Relaxed structures from a DFT study of SiH2F adsorbed on Si-terminated hexagonal MoSi2(10-11)

They can include metastable forms and reference structures, such as a clean host or a free molecule. Learned potentials proposed many of the starting structures, and made any amorphous part.

A slab (FH2Mo18Si43), relaxed in rev-vdW-DF2 with the first 27 atoms held:
64
Lattice="10.3614 0 0 -1.1248 10.3002 0 0 0 22.5" pbc="T T F"
Si 4.466 0.665 6
Si 9.451 2.389 6.018
Si 7.545 4.098 6
Si 2.169 5.822 6.018
Si 0.262 7.532 6
Si 5.248 9.255 6.018
Si 1.502 1.751 6.596
Si 4.58 5.184 6.596
Si 7.659 8.617 6.596
Si 7.383 1.099 7.139
Mo 5.476 2.832 7.148
Si 0.1 4.532 7.139
Mo 8.555 6.265 7.148
Si 3.179 7.965 7.139
Mo 1.273 9.699 7.148
Mo 9.818 0.487 7.717
Mo 2.536 3.92 7.717
Mo 5.614 7.354 7.717
Si 3.408 1.566 8.296
Mo 8.417 3.292 8.287
Si 6.487 4.999 8.296
Mo 1.134 6.726 8.287
Si -0.796 8.433 8.296
Mo 4.213 10.159 8.287
Si 0.491 2.657 8.839
Si 3.57 6.09 8.839
Si 6.649 9.524 8.839
Si 1.393 0.368 9.369
Si 6.369 2.097 9.421
Si 4.463 3.812 9.377
Si 9.439 5.534 9.42
Si 7.547 7.237 9.368
Si 2.169 8.972 9.412
Si 8.768 1.474 10.044
Si 1.48 4.902 10.075
Si 4.562 8.339 10.069
Mo 2.367 2.545 10.527
Mo 5.427 5.984 10.486
Mo 8.497 9.426 10.483
Si 4.264 0.853 10.636
Si 7.35 4.269 10.615
Si 0.062 7.687 10.56
Mo 6.699 0.188 11.138
Mo 9.774 3.624 11.139
Mo 2.488 7.057 11.162
Mo 8.348 6.505 11.604
Mo 1.026 9.874 11.591
Mo 5.314 3.099 11.69
Si 0.251 1.269 11.843
Si 3.347 4.693 11.849
Si 6.471 8.169 11.829
Si 7.742 2.322 12.2
Si 0.367 5.852 12.233
Si 3.44 9.248 12.207
Si 1.371 3.517 12.818
Si 4.488 6.927 12.809
Si 9.367 8.593 12.818
Si 8.746 0.015 12.87
Si 6.345 5.477 12.863
Si 2.608 1.522 13.03
H 5.79 3.885 13.278
Si 4.639 2.254 13.999
F 5.45 1.012 14.676
H 4.395 3.161 15.164

A slab (FH2Mo18Si43), relaxed in rev-vdW-DF2 with the first 27 atoms held:
64
Lattice="10.3614 0 0 -1.1248 10.3002 0 0 0 22.5" pbc="T T F"
Si 4.466 0.665 6
Si 9.451 2.389 6.018
Si 7.545 4.098 6
Si 2.169 5.822 6.018
Si 0.262 7.532 6
Si 5.248 9.255 6.018
Si 1.502 1.751 6.596
Si 4.58 5.184 6.596
Si 7.659 8.617 6.596
Si 7.383 1.099 7.139
Mo 5.476 2.832 7.148
Si 0.1 4.532 7.139
Mo 8.555 6.265 7.148
Si 3.179 7.965 7.139
Mo 1.273 9.699 7.148
Mo 9.818 0.487 7.717
Mo 2.536 3.92 7.717
Mo 5.614 7.354 7.717
Si 3.408 1.566 8.296
Mo 8.417 3.292 8.287
Si 6.487 4.999 8.296
Mo 1.134 6.726 8.287
Si -0.796 8.433 8.296
Mo 4.213 10.159 8.287
Si 0.491 2.657 8.839
Si 3.57 6.09 8.839
Si 6.649 9.524 8.839
Si 1.388 0.37 9.368
Si 6.372 2.105 9.41
Si 4.472 3.803 9.367
Si 9.448 5.529 9.422
Si 7.54 7.246 9.374
Si 2.157 8.966 9.42
Si 1.486 4.908 10.042
Si 8.765 1.473 10.073
Si 4.561 8.337 10.078
Mo 2.338 2.559 10.486
Mo 5.447 5.978 10.523
Mo 8.505 9.415 10.489
Si 4.266 0.82 10.56
Si 7.341 4.283 10.634
Si 0.067 7.702 10.616
Mo 9.776 3.622 11.139
Mo 2.493 7.057 11.142
Mo 6.692 0.193 11.166
Mo 5.229 3.007 11.589
Mo 1.065 9.937 11.605
Mo 8.392 6.525 11.688
Si 0.313 1.303 11.83
Si 3.328 4.7 11.842
Si 6.432 8.13 11.849
Si 7.652 2.386 12.215
Si 0.46 5.753 12.199
Si 3.446 9.287 12.235
Si 8.692 0.067 12.811
Si 3.213 1.726 12.818
Si 4.456 6.953 12.816
Si 1.462 3.45 12.875
Si -0.935 8.925 12.873
Si 5.69 4.961 13.021
H 8.913 7.334 13.25
Si 7.76 5.608 13.975
H 8.414 4.439 14.65
F 7.533 6.666 15.192

A slab (FH2Mo18Si43), relaxed in rev-vdW-DF2 with the first 27 atoms held:
64
Lattice="10.3614 0 0 -1.1248 10.3002 0 0 0 22.5" pbc="T T F"
Si 4.466 0.665 6
Si 9.451 2.389 6.018
Si 7.545 4.098 6
Si 2.169 5.822 6.018
Si 0.262 7.532 6
Si 5.248 9.255 6.018
Si 1.502 1.751 6.596
Si 4.58 5.184 6.596
Si 7.659 8.617 6.596
Si 7.383 1.099 7.139
Mo 5.476 2.832 7.148
Si 0.1 4.532 7.139
Mo 8.555 6.265 7.148
Si 3.179 7.965 7.139
Mo 1.273 9.699 7.148
Mo 9.818 0.487 7.717
Mo 2.536 3.92 7.717
Mo 5.614 7.354 7.717
Si 3.408 1.566 8.296
Mo 8.417 3.292 8.287
Si 6.487 4.999 8.296
Mo 1.134 6.726 8.287
Si -0.796 8.433 8.296
Mo 4.213 10.159 8.287
Si 0.491 2.657 8.839
Si 3.57 6.09 8.839
Si 6.649 9.524 8.839
Si 1.393 0.37 9.367
Si 6.351 2.096 9.438
Si 4.46 3.796 9.391
Si 9.447 5.541 9.416
Si 7.547 7.236 9.374
Si 2.171 8.957 9.41
Si 8.743 1.48 10.049
Si 1.51 4.903 10.07
Si 4.597 8.331 10.056
Mo 2.353 2.533 10.524
Mo 5.429 5.976 10.484
Mo 8.488 9.436 10.502
Si 4.239 0.849 10.623
Si 7.356 4.276 10.569
Si 0.068 7.683 10.565
Mo 9.8 3.646 11.118
Mo 2.505 7.031 11.173
Mo 6.682 0.206 11.269
Mo 8.337 6.487 11.61
Mo 1.016 9.857 11.597
Mo 5.355 3.047 11.67
Si 0.217 1.28 11.804
Si 3.431 4.676 11.858
Si 6.457 8.135 11.861
Si 3.421 9.155 12.135
Si 7.838 2.504 12.225
Si 0.357 5.859 12.228
Si 1.441 3.587 12.8
Si 6.309 5.199 12.839
Si 9.363 8.567 12.817
Si 8.773 0.03 12.903
Si 4.582 6.88 12.851
Si 2.365 1.465 13.074
H 4.843 2.39 13.358
Si 5.936 1.121 13.518
F 4.902 0.208 14.439
H 6.836 1.628 14.6

A slab (FH2Mo18Si43), relaxed in rev-vdW-DF2 with the first 27 atoms held:
64
Lattice="10.3614 0 0 -1.1248 10.3002 0 0 0 22.5" pbc="T T F"
Si 4.466 0.665 6
Si 9.451 2.389 6.018
Si 7.545 4.098 6
Si 2.169 5.822 6.018
Si 0.262 7.532 6
Si 5.248 9.255 6.018
Si 1.502 1.751 6.596
Si 4.58 5.184 6.596
Si 7.659 8.617 6.596
Si 7.383 1.099 7.139
Mo 5.476 2.832 7.148
Si 0.1 4.532 7.139
Mo 8.555 6.265 7.148
Si 3.179 7.965 7.139
Mo 1.273 9.699 7.148
Mo 9.818 0.487 7.717
Mo 2.536 3.92 7.717
Mo 5.614 7.354 7.717
Si 3.408 1.566 8.296
Mo 8.417 3.292 8.287
Si 6.487 4.999 8.296
Mo 1.134 6.726 8.287
Si -0.796 8.433 8.296
Mo 4.213 10.159 8.287
Si 0.491 2.657 8.839
Si 3.57 6.09 8.839
Si 6.649 9.524 8.839
Si 7.541 7.258 9.339
Si 1.387 0.367 9.374
Si 6.366 2.105 9.418
Si 4.469 3.804 9.374
Si 9.443 5.524 9.434
Si 2.151 8.972 9.42
Si 8.768 1.484 10.087
Si 1.489 4.913 10.085
Si 4.561 8.341 10.073
Mo 2.341 2.553 10.473
Mo 5.452 5.987 10.497
Mo 8.501 9.421 10.469
Si 4.261 0.826 10.571
Si 7.346 4.27 10.604
Si 0.061 7.675 10.65
Mo 2.524 7.074 11.123
Mo 6.695 0.205 11.17
Mo 9.786 3.621 11.185
Mo 5.238 3.03 11.607
Mo 8.31 6.511 11.618
Mo 1.057 9.909 11.609
Si 0.313 1.264 11.843
Si 6.464 8.179 11.833
Si 3.329 4.698 11.855
Si 7.657 2.402 12.228
Si 3.453 9.293 12.23
Si 0.306 5.809 12.351
Si 8.745 0.044 12.822
Si 3.22 1.717 12.817
Si 1.484 3.396 12.827
Si 4.516 6.967 12.773
Si 9.338 8.663 12.835
Si 5.967 5.051 12.918
F 0.721 6.158 13.901
Si 7.894 5.947 14.038
H 8.524 4.792 14.755
H 7.483 6.935 15.086

A slab (FH2Mo18Si43), relaxed in rev-vdW-DF2 with the first 27 atoms held:
64
Lattice="10.3614 0 0 -1.1248 10.3002 0 0 0 22.5" pbc="T T F"
Si 4.466 0.665 6
Si 9.451 2.389 6.018
Si 7.545 4.098 6
Si 2.169 5.822 6.018
Si 0.262 7.532 6
Si 5.248 9.255 6.018
Si 1.502 1.751 6.596
Si 4.58 5.184 6.596
Si 7.659 8.617 6.596
Si 7.383 1.099 7.139
Mo 5.476 2.832 7.148
Si 0.1 4.532 7.139
Mo 8.555 6.265 7.148
Si 3.179 7.965 7.139
Mo 1.273 9.699 7.148
Mo 9.818 0.487 7.717
Mo 2.536 3.92 7.717
Mo 5.614 7.354 7.717
Si 3.408 1.566 8.296
Mo 8.417 3.292 8.287
Si 6.487 4.999 8.296
Mo 1.134 6.726 8.287
Si -0.796 8.433 8.296
Mo 4.213 10.159 8.287
Si 0.491 2.657 8.839
Si 3.57 6.09 8.839
Si 6.649 9.524 8.839
Si 1.389 0.36 9.373
Si 6.373 2.099 9.417
Si 4.476 3.801 9.369
Si 7.535 7.245 9.374
Si 2.151 8.961 9.425
Si 9.445 5.545 9.451
Si 1.49 4.899 10.04
Si 8.778 1.472 10.081
Si 4.571 8.347 10.075
Mo 2.35 2.547 10.478
Mo 5.445 5.986 10.486
Mo 8.503 9.407 10.469
Si 4.272 0.824 10.565
Si 7.35 4.267 10.587
Si 0.063 7.649 10.659
Mo 9.788 3.621 11.148
Mo 6.707 0.204 11.177
Mo 2.538 7.065 11.151
Mo 5.255 3.025 11.61
Mo 1.059 9.908 11.611
Mo 8.324 6.49 11.704
Si 3.34 4.678 11.819
Si 6.463 8.165 11.84
Si 0.315 1.272 11.853
Si 7.694 2.42 12.219
Si 3.461 9.304 12.224
Si 0.619 5.743 12.356
Si 8.745 0.054 12.82
Si 3.232 1.712 12.816
Si 4.552 6.966 12.805
Si 9.352 8.722 12.815
Si 1.481 3.392 12.857
Si 5.93 5.064 12.872
H 7.494 5.693 13.237
Si 9.424 6.052 14.002
H 9.171 4.765 14.719
F 9.478 7.125 15.225
